Relaxed structures: Im-3m Ta(110) on Fm-3m RbF(100)

6 cells of Ta(110) on 3 of RbF(100), with [1-1-1] along [001]; the film is strained by +3.9% and −2.1% in the plane and −1.0% along its normal. The learned potential PET-MAD placed the film on the substrate, for up to three pairs of terminations. DFT then relaxed up to 6 Å on each side of the interface, with the rest of the substrate held and the rest of the film rigid, and the same atoms of each slab alone.

The interface (F21Rb21Ta30), relaxed in r2SCAN+rVV10:
72
Lattice="3.9514 3.9514 0 -7.9028 3.9514 0 0 0 43.2" pbc="T T F"
Rb 0 0.001 6.945
Rb -3.951 3.952 6.945
Rb 0 3.952 6.945
F -1.976 1.975 6.999
F 1.975 1.975 6.999
F -1.976 5.927 6.999
F 0.001 0.005 9.72
F -3.951 3.956 9.72
F 0.001 3.956 9.72
Rb -1.966 1.984 9.75
Rb 1.985 1.984 9.75
Rb -1.966 5.936 9.75
Rb 0 0 12.545
F -1.976 1.976 12.545
F 1.976 1.976 12.545
Rb -3.951 3.951 12.545
Rb 0 3.951 12.545
F -1.976 5.927 12.545
F 0 0 15.339
Rb -1.976 1.976 15.339
Rb 1.976 1.976 15.339
F -3.951 3.951 15.339
F 0 3.951 15.339
Rb -1.976 5.927 15.339
Rb 0 0 18.134
F -1.976 1.976 18.134
F 1.976 1.976 18.134
Rb -3.951 3.951 18.134
Rb 0 3.951 18.134
F -1.976 5.927 18.134
Rb -1.973 1.983 20.833
F 0.004 3.959 20.893
Rb 1.975 2.024 20.952
F -7.826 3.924 20.983
F -4.024 3.993 20.983
Rb -1.969 5.891 20.956
F -1.966 1.997 23.371
Rb 0.01 3.971 23.841
Rb 0.02 0.23 23.988
Rb -3.948 3.768 23.991
F -2.186 5.788 24.719
F -5.686 6.117 24.721
Ta 2.182 2.304 26.841
Ta -2.149 5.656 26.84
Ta -0.947 3.021 27.267
Ta 0.985 4.94 27.264
Ta -4.208 3.727 27.362
Ta -7.612 4.231 27.361
Ta -3.934 5.956 29.31
Ta 0.686 2.636 29.422
Ta -0.65 5.324 29.421
Ta -1.32 0.681 29.47
Ta -2.596 3.327 29.47
Ta -5.91 3.98 29.472
Ta 0.347 0.358 31.746
Ta 2.322 2.333 31.746
Ta -0.97 2.992 31.746
Ta -4.263 3.651 31.746
Ta 1.005 4.968 31.746
Ta -2.288 5.626 31.746
Ta -1.299 0.69 34.09
Ta 0.677 2.666 34.09
Ta -2.616 3.324 34.09
Ta -5.909 3.983 34.09
Ta -0.641 5.3 34.09
Ta -3.934 5.958 34.09
Ta 0.346 0.361 36.266
Ta 2.321 2.337 36.266
Ta -0.972 2.995 36.266
Ta -4.265 3.654 36.266
Ta 1.004 4.971 36.266
Ta -2.289 5.63 36.266

The strained slab of Im-3m Ta(110) alone (Ta30), relaxed in r2SCAN+rVV10:
30
Lattice="3.9514 3.9514 0 -7.9028 3.9514 0 0 0 22.4" pbc="T T F"
Ta 0.349 0.363 6.676
Ta 2.324 2.339 6.676
Ta -0.967 2.998 6.676
Ta -4.261 3.656 6.676
Ta 1.007 4.973 6.676
Ta -2.284 5.631 6.676
Ta -1.297 0.692 8.884
Ta 0.678 2.667 8.884
Ta -2.615 3.326 8.884
Ta -5.907 3.985 8.884
Ta -0.639 5.301 8.884
Ta -3.931 5.96 8.884
Ta 0.349 0.36 11.2
Ta 2.325 2.336 11.2
Ta -0.968 2.995 11.2
Ta -4.261 3.653 11.2
Ta 1.008 4.97 11.2
Ta -2.285 5.629 11.2
Ta -1.297 0.692 13.543
Ta 0.679 2.668 13.543
Ta -2.614 3.327 13.543
Ta -5.907 3.985 13.543
Ta -0.638 5.303 13.543
Ta -3.931 5.961 13.543
Ta 0.348 0.364 15.72
Ta 2.324 2.34 15.72
Ta -0.969 2.998 15.72
Ta -4.262 3.657 15.72
Ta 1.006 4.974 15.72
Ta -2.286 5.632 15.72
